Relaxed structures from a DFT study of MoO2Cl2 adsorbed on GaN(0001), with OH on three in four of the top Ga atoms and H2O on the rest

They can include metastable forms and reference structures, such as a clean host or a free molecule. Learned potentials proposed many of the starting structures, and made any amorphous part.

A slab (Cl2Ga48H24MoN48O14), relaxed in r2SCAN+rVV10 with the first 57 atoms held:
137
Lattice="11.0056 0 0 -5.5028 9.5311 0 0 0 33" pbc="T T F"
H 1.828 0.011 5
H -0.904 1.588 5.001
H 1.827 3.166 5.001
H 7.331 3.188 5
H 4.599 4.765 5.001
H 7.33 6.343 5
H 1.828 6.365 5.001
H -0.904 7.942 5.001
H 1.827 9.52 5.001
N 7.339 0.003 6.021
N 4.586 1.588 5.954
N 10.085 1.588 6.021
N 1.836 3.18 6.021
N 7.339 3.174 6.02
N -0.917 4.766 5.954
N 4.582 4.765 6.021
N -3.667 6.357 6.02
N 1.836 6.351 6.021
N -0.921 7.942 6.021
N 4.586 7.942 5.954
N -3.667 9.528 6.02
Ga 3.708 0.068 6.604
Ga 0.917 1.588 6.64
Ga 6.341 1.589 6.604
Ga 3.708 3.109 6.604
Ga -1.795 3.245 6.604
Ga 0.839 4.766 6.604
Ga 6.42 4.765 6.64
Ga -1.795 6.286 6.604
Ga 3.708 6.422 6.604
Ga 0.917 7.942 6.64
Ga 6.342 7.943 6.604
Ga 3.708 9.463 6.603
N 3.668 0 8.56
N 9.171 0 8.56
N 0.917 1.589 8.56
N 6.42 1.589 8.56
N -1.834 3.177 8.56
N 3.668 3.177 8.56
N 0.917 4.766 8.56
N 6.42 4.766 8.56
N -1.834 6.354 8.56
N 3.668 6.354 8.56
N -4.586 7.943 8.56
N 0.917 7.943 8.56
Ga 1.834 0 9.198
Ga 7.337 0 9.198
Ga -0.917 1.589 9.198
Ga 4.586 1.589 9.198
Ga 1.834 3.177 9.198
Ga 7.337 3.177 9.198
Ga -0.917 4.766 9.198
Ga 4.586 4.766 9.198
Ga -3.668 6.354 9.198
Ga 1.834 6.354 9.198
Ga -0.917 7.943 9.198
Ga 4.586 7.943 9.198
N 1.831 0.001 11.137
N -0.915 1.599 11.143
N 4.573 1.595 11.143
N 1.822 3.177 11.147
N 7.338 3.174 11.127
N -0.905 4.769 11.144
N 4.58 4.764 11.14
N -3.66 6.343 11.138
N 1.834 6.349 11.143
N 4.591 7.955 11.139
N 1.834 9.525 11.138
N -0.914 7.939 11.152
Ga 3.662 0.002 11.776
Ga 9.175 0.018 11.79
Ga 0.914 1.588 11.809
Ga 6.414 1.588 11.759
Ga -1.833 3.194 11.798
Ga 3.645 3.18 11.802
Ga 0.916 4.763 11.831
Ga 6.42 4.755 11.768
Ga -1.826 6.334 11.812
Ga 3.672 6.367 11.763
Ga -4.575 7.934 11.772
Ga 0.927 7.934 11.787
N 3.668 0.004 13.733
N 9.176 0.027 13.738
N 0.928 1.561 13.743
N 6.41 1.578 13.69
N 9.137 3.222 13.721
N 6.41 4.744 13.702
N 3.697 6.383 13.707
N -4.568 7.916 13.71
N 0.934 7.93 13.746
N 3.638 3.189 13.757
N 0.942 4.782 13.78
N -1.819 6.335 13.762
Ga 7.335 0.01 14.331
Ga 4.599 1.598 14.334
Ga 7.324 3.161 14.329
Ga 4.587 4.77 14.272
Ga -0.915 7.943 14.271
Ga 4.605 7.976 14.287
Ga 7.346 6.32 14.358
Ga 1.878 6.35 14.38
Ga -3.668 9.512 14.355
Ga -0.894 1.704 14.451
Ga 1.766 3.16 14.499
Ga -0.869 4.718 14.561
O -0.055 3.164 15.666
O 9.487 1.101 16.142
O 7.056 0.044 16.19
O 4.419 1.56 16.18
O 7.242 2.851 16.157
O 4.698 5.009 16.202
O 7.098 6.1 16.177
O 2.358 6.319 16.172
O -0.891 7.98 16.217
O 4.957 7.98 16.21
O -3.943 9.426 16.194
O 2.48 2.995 16.312
O -1.096 5.55 16.299
H 3.386 2.38 16.377
H 5.552 5.493 16.423
H 5.824 8.527 16.366
H 3.892 5.54 16.455
H -0.888 6.95 16.459
H -0.356 3.023 16.583
H -3.054 5.938 16.605
H -0.115 8.473 16.553
H 5.202 1.793 16.705
H 7.324 3.635 16.713
H -3.166 9.133 16.685
H 1.662 6.104 16.8
H 4.282 8.285 16.845
H 1.81 2.591 16.875
H -0.988 4.938 17.04
Mo 8.176 0.969 17.348
O 3.294 9.258 18.31
Cl -1.668 2.929 18.407
Cl 6.361 1.575 18.752

A slab (Cl2Ga48H24MoN48O14), relaxed in r2SCAN+rVV10 with the first 57 atoms held:
137
Lattice="11.0056 0 0 -5.5028 9.5311 0 0 0 33" pbc="T T F"
H 1.828 0.011 5
H -0.904 1.588 5.001
H 1.827 3.166 5.001
H 7.331 3.188 5
H 4.599 4.765 5.001
H 7.33 6.343 5
H 1.828 6.365 5.001
H -0.904 7.942 5.001
H 1.827 9.52 5.001
N 7.339 0.003 6.021
N 4.586 1.588 5.954
N 10.085 1.588 6.021
N 1.836 3.18 6.021
N 7.339 3.174 6.02
N -0.917 4.766 5.954
N 4.582 4.765 6.021
N -3.667 6.357 6.02
N 1.836 6.351 6.021
N -0.921 7.942 6.021
N 4.586 7.942 5.954
N -3.667 9.528 6.02
Ga 3.708 0.068 6.604
Ga 0.917 1.588 6.64
Ga 6.341 1.589 6.604
Ga 3.708 3.109 6.604
Ga -1.795 3.245 6.604
Ga 0.839 4.766 6.604
Ga 6.42 4.765 6.64
Ga -1.795 6.286 6.604
Ga 3.708 6.422 6.604
Ga 0.917 7.942 6.64
Ga 6.342 7.943 6.604
Ga 3.708 9.463 6.603
N 3.668 0 8.56
N 9.171 0 8.56
N 0.917 1.589 8.56
N 6.42 1.589 8.56
N -1.834 3.177 8.56
N 3.668 3.177 8.56
N 0.917 4.766 8.56
N 6.42 4.766 8.56
N -1.834 6.354 8.56
N 3.668 6.354 8.56
N -4.586 7.943 8.56
N 0.917 7.943 8.56
Ga 1.834 0 9.198
Ga 7.337 0 9.198
Ga -0.917 1.589 9.198
Ga 4.586 1.589 9.198
Ga 1.834 3.177 9.198
Ga 7.337 3.177 9.198
Ga -0.917 4.766 9.198
Ga 4.586 4.766 9.198
Ga -3.668 6.354 9.198
Ga 1.834 6.354 9.198
Ga -0.917 7.943 9.198
Ga 4.586 7.943 9.198
N -0.918 1.607 11.137
N 1.834 3.17 11.133
N -0.92 4.761 11.141
N 4.586 4.773 11.141
N 7.339 6.336 11.136
N 1.828 6.361 11.142
N -0.909 7.944 11.138
N 4.589 7.95 11.134
N -3.668 9.524 11.129
N 7.331 0.001 11.154
N 4.594 1.589 11.15
N 7.332 3.169 11.159
Ga 9.177 0.015 11.771
Ga 0.917 1.576 11.775
Ga 6.418 1.583 11.831
Ga -1.839 3.187 11.817
Ga 3.669 3.178 11.771
Ga 0.913 4.762 11.774
Ga 6.417 4.758 11.799
Ga -1.827 6.354 11.785
Ga 3.664 6.368 11.774
Ga -4.576 7.93 11.769
Ga 0.914 7.944 11.815
Ga -1.835 9.528 11.784
N 9.2 0.025 13.697
N 0.927 1.567 13.701
N 3.663 3.194 13.713
N 0.919 4.754 13.709
N -1.823 6.355 13.71
N 3.668 6.387 13.721
N -4.568 7.912 13.704
N -1.84 9.529 13.714
N 6.41 1.569 13.822
N 9.15 3.195 13.784
N 6.4 4.748 13.752
N 0.916 7.941 13.773
Ga 1.824 3.166 14.29
Ga 4.567 4.782 14.32
Ga 4.615 7.965 14.287
Ga -0.899 1.603 14.378
Ga 4.541 1.585 14.381
Ga 7.316 3.166 14.416
Ga -0.907 4.787 14.406
Ga -3.647 6.338 14.358
Ga 1.831 6.344 14.365
Ga -0.937 7.95 14.391
Ga -3.663 9.514 14.369
Ga 1.882 9.506 14.405
O 2.442 9.444 16.148
O -0.5 1.784 16.16
O 4.119 1.806 16.154
O 1.824 2.935 16.202
O 4.232 5.046 16.158
O -0.59 5.141 16.177
O 7.379 6.016 16.176
O 2.035 6.122 16.192
O -1.141 8.13 16.205
O 4.76 8.219 16.189
O -3.874 9.341 16.188
O 7.262 3.455 16.3
H 3.26 5.475 16.34
H 0.981 2.415 16.409
H 2.658 2.388 16.398
H 7.358 4.476 16.353
H 5.64 8.685 16.396
H 3.962 8.765 16.448
H 1.254 5.633 16.515
H -2.867 6.442 16.593
H -3.087 8.913 16.56
H 4.447 1.108 16.735
H -0.744 7.37 16.653
H 9.787 2.013 16.761
H -1.019 4.556 16.817
H 1.766 9.497 16.835
H 4.613 4.557 16.919
O 6.291 1.317 17.777
O 5.455 3.932 18.226
Mo 6.769 2.859 18.282
Cl -1.951 3.476 18.564
Cl 6.788 2.489 20.534

A slab (Cl2Ga48H24MoN48O14), relaxed in r2SCAN+rVV10 with the first 57 atoms held:
137
Lattice="11.0056 0 0 -5.5028 9.5311 0 0 0 33" pbc="T T F"
H 1.828 0.011 5
H -0.904 1.588 5.001
H 1.827 3.166 5.001
H 7.331 3.188 5
H 4.599 4.765 5.001
H 7.33 6.343 5
H 1.828 6.365 5.001
H -0.904 7.942 5.001
H 1.827 9.52 5.001
N 7.339 0.003 6.021
N 4.586 1.588 5.954
N 10.085 1.588 6.021
N 1.836 3.18 6.021
N 7.339 3.174 6.02
N -0.917 4.766 5.954
N 4.582 4.765 6.021
N -3.667 6.357 6.02
N 1.836 6.351 6.021
N -0.921 7.942 6.021
N 4.586 7.942 5.954
N -3.667 9.528 6.02
Ga 3.708 0.068 6.604
Ga 0.917 1.588 6.64
Ga 6.341 1.589 6.604
Ga 3.708 3.109 6.604
Ga -1.795 3.245 6.604
Ga 0.839 4.766 6.604
Ga 6.42 4.765 6.64
Ga -1.795 6.286 6.604
Ga 3.708 6.422 6.604
Ga 0.917 7.942 6.64
Ga 6.342 7.943 6.604
Ga 3.708 9.463 6.603
N 3.668 0 8.56
N 9.171 0 8.56
N 0.917 1.589 8.56
N 6.42 1.589 8.56
N -1.834 3.177 8.56
N 3.668 3.177 8.56
N 0.917 4.766 8.56
N 6.42 4.766 8.56
N -1.834 6.354 8.56
N 3.668 6.354 8.56
N -4.586 7.943 8.56
N 0.917 7.943 8.56
Ga 1.834 0 9.198
Ga 7.337 0 9.198
Ga -0.917 1.589 9.198
Ga 4.586 1.589 9.198
Ga 1.834 3.177 9.198
Ga 7.337 3.177 9.198
Ga -0.917 4.766 9.198
Ga 4.586 4.766 9.198
Ga -3.668 6.354 9.198
Ga 1.834 6.354 9.198
Ga -0.917 7.943 9.198
Ga 4.586 7.943 9.198
N 1.838 0 11.133
N -0.922 1.595 11.138
N 4.586 1.598 11.14
N 1.837 3.173 11.146
N 7.336 3.176 11.135
N -0.919 4.77 11.143
N 4.582 4.768 11.148
N 1.83 6.349 11.143
N 7.336 6.351 11.136
N -0.914 7.943 11.141
N 4.593 7.953 11.141
N 1.839 9.511 11.148
Ga 3.672 0.005 11.782
Ga 9.183 0.005 11.799
Ga 0.912 1.58 11.78
Ga 6.424 1.577 11.761
Ga -1.836 3.186 11.792
Ga 3.668 3.177 11.795
Ga 0.91 4.76 11.796
Ga 6.423 4.766 11.779
Ga -1.839 6.359 11.796
Ga 3.668 6.374 11.782
Ga -4.578 7.944 11.796
Ga 0.911 7.924 11.808
N 3.685 0.026 13.711
N 0.905 1.579 13.702
N 6.431 1.561 13.695
N 9.15 3.193 13.735
N 0.905 4.743 13.744
N 6.419 4.757 13.719
N -1.845 6.367 13.734
N 3.678 6.39 13.717
N -4.563 7.947 13.731
N 9.185 0.016 13.757
N 3.675 3.181 13.784
N 0.91 7.904 13.767
Ga 1.82 3.158 14.333
Ga 7.322 3.158 14.327
Ga 4.594 4.8 14.293
Ga 1.838 9.507 14.326
Ga 1.845 0.011 14.366
Ga -0.92 1.617 14.389
Ga 4.62 1.581 14.359
Ga -0.943 4.783 14.402
Ga 1.853 6.319 14.395
Ga -3.665 6.355 14.39
Ga -0.942 7.955 14.389
Ga 4.614 7.967 14.409
O 1.952 0.289 16.185
O 4.815 1.551 16.25
O -0.754 2.102 16.166
O 1.669 2.839 16.235
O 7.009 3.003 16.15
O -0.995 5.026 16.213
O 4.545 4.962 16.205
O 2.192 5.989 16.172
O 7.001 6.279 16.203
O 4.785 8.005 16.235
O -1.238 8.261 16.173
H 0.655 2.627 16.334
H 2.015 1.895 16.385
H 3.677 5.444 16.433
H 5.346 5.444 16.523
H 5.675 7.676 16.452
H -2.879 9.21 16.541
Cl 1.895 9.345 16.522
H 4.54 0.659 16.553
H -1.077 4.165 16.648
H 1.443 5.61 16.648
H -3.227 5.97 16.688
H -0.855 7.619 16.782
H 10.144 1.411 16.856
H 4.45 9.051 17.474
Mo 6.311 2.231 17.638
O 9.891 0.268 18.135
O 5.626 3.538 18.411
H 8.522 1.283 18.463
O 7.852 1.999 18.609
H 10.664 0.2 18.703
Cl 5.171 0.565 18.881

A slab (Ga48H24N48O12), relaxed in r2SCAN+rVV10 with the first 57 atoms held:
132
Lattice="11.0056 0 0 -5.5028 9.5311 0 0 0 29" pbc="T T F"
H 1.828 0.011 5
H -0.904 1.588 5.001
H 1.827 3.166 5.001
H 7.331 3.188 5
H 4.599 4.765 5.001
H 7.33 6.343 5
H 1.828 6.365 5.001
H -0.904 7.942 5.001
H 1.827 9.52 5.001
N 7.339 0.003 6.021
N 4.586 1.588 5.954
N 10.085 1.588 6.021
N 1.836 3.18 6.021
N 7.339 3.174 6.02
N -0.917 4.766 5.954
N 4.582 4.765 6.021
N -3.667 6.357 6.02
N 1.836 6.351 6.021
N -0.921 7.942 6.021
N 4.586 7.942 5.954
N -3.667 9.528 6.02
Ga 3.708 0.068 6.604
Ga 0.917 1.588 6.64
Ga 6.341 1.589 6.604
Ga 3.708 3.109 6.604
Ga -1.795 3.245 6.604
Ga 0.839 4.766 6.604
Ga 6.42 4.765 6.64
Ga -1.795 6.286 6.604
Ga 3.708 6.422 6.604
Ga 0.917 7.942 6.64
Ga 6.342 7.943 6.604
Ga 3.708 9.463 6.603
N 3.668 0 8.56
N 9.171 0 8.56
N 0.917 1.589 8.56
N 6.42 1.589 8.56
N -1.834 3.177 8.56
N 3.668 3.177 8.56
N 0.917 4.766 8.56
N 6.42 4.766 8.56
N -1.834 6.354 8.56
N 3.668 6.354 8.56
N -4.586 7.943 8.56
N 0.917 7.943 8.56
Ga 1.834 0 9.198
Ga 7.337 0 9.198
Ga -0.917 1.589 9.198
Ga 4.586 1.589 9.198
Ga 1.834 3.177 9.198
Ga 7.337 3.177 9.198
Ga -0.917 4.766 9.198
Ga 4.586 4.766 9.198
Ga -3.668 6.354 9.198
Ga 1.834 6.354 9.198
Ga -0.917 7.943 9.198
Ga 4.586 7.943 9.198
N -0.917 1.597 11.14
N 4.589 1.595 11.144
N 7.337 3.165 11.14
N -0.913 4.764 11.15
N 4.587 4.775 11.132
N 7.339 6.341 11.127
N -0.912 7.946 11.144
N 4.586 7.956 11.131
N -3.665 9.53 11.137
N 1.831 9.519 11.148
N 1.829 3.18 11.15
N 1.824 6.355 11.15
Ga 3.676 0.005 11.784
Ga 9.172 0.011 11.793
Ga 0.913 1.582 11.777
Ga 6.423 1.576 11.803
Ga 3.672 3.187 11.77
Ga 9.167 3.182 11.806
Ga 0.912 4.77 11.816
Ga 6.425 4.754 11.773
Ga -1.835 6.354 11.785
Ga 3.667 6.373 11.768
Ga 0.913 7.94 11.825
Ga 6.421 7.927 11.764
N 3.672 0.022 13.732
N 9.181 0.026 13.73
N 0.926 1.571 13.723
N 3.676 3.211 13.722
N 6.418 4.744 13.703
N -1.843 6.356 13.711
N 3.679 6.391 13.696
N 6.434 7.916 13.693
N 6.415 1.56 13.751
N 9.157 3.184 13.752
N 0.918 4.76 13.799
N 0.904 7.933 13.783
Ga 1.845 3.16 14.308
Ga 4.598 4.805 14.274
Ga -3.667 9.502 14.282
Ga -0.911 1.606 14.393
Ga 4.59 1.602 14.373
Ga 7.317 3.159 14.397
Ga -0.948 4.781 14.407
Ga 7.34 6.33 14.361
Ga 1.857 6.364 14.411
Ga -0.945 7.944 14.392
Ga 4.609 7.974 14.359
Ga 1.853 9.523 14.413
O 4.324 1.769 16.2
O -0.519 1.89 16.174
O 2.047 2.861 16.208
O 7.047 2.954 16.201
O -1.171 5.083 16.21
O 4.562 5.112 16.202
O 7.104 6.142 16.182
O 2.234 6.303 16.218
O -1.321 8.021 16.194
O 4.913 8.16 16.167
O -3.635 9.248 16.205
O 2.15 9.348 16.218
H 2.968 2.386 16.372
H 3.734 5.68 16.39
H -2.804 8.695 16.403
H -4.479 8.751 16.424
H 1.277 2.336 16.525
H 5.393 5.597 16.452
H 5.07 2.273 16.567
H -3.056 5.856 16.563
H -1.167 7.144 16.58
H 2.12 7.188 16.597
H 4.173 8.647 16.558
H 7.093 0.395 16.749
H 9.711 1.805 16.741
H 7.221 3.78 16.666
H -0.747 4.404 16.746
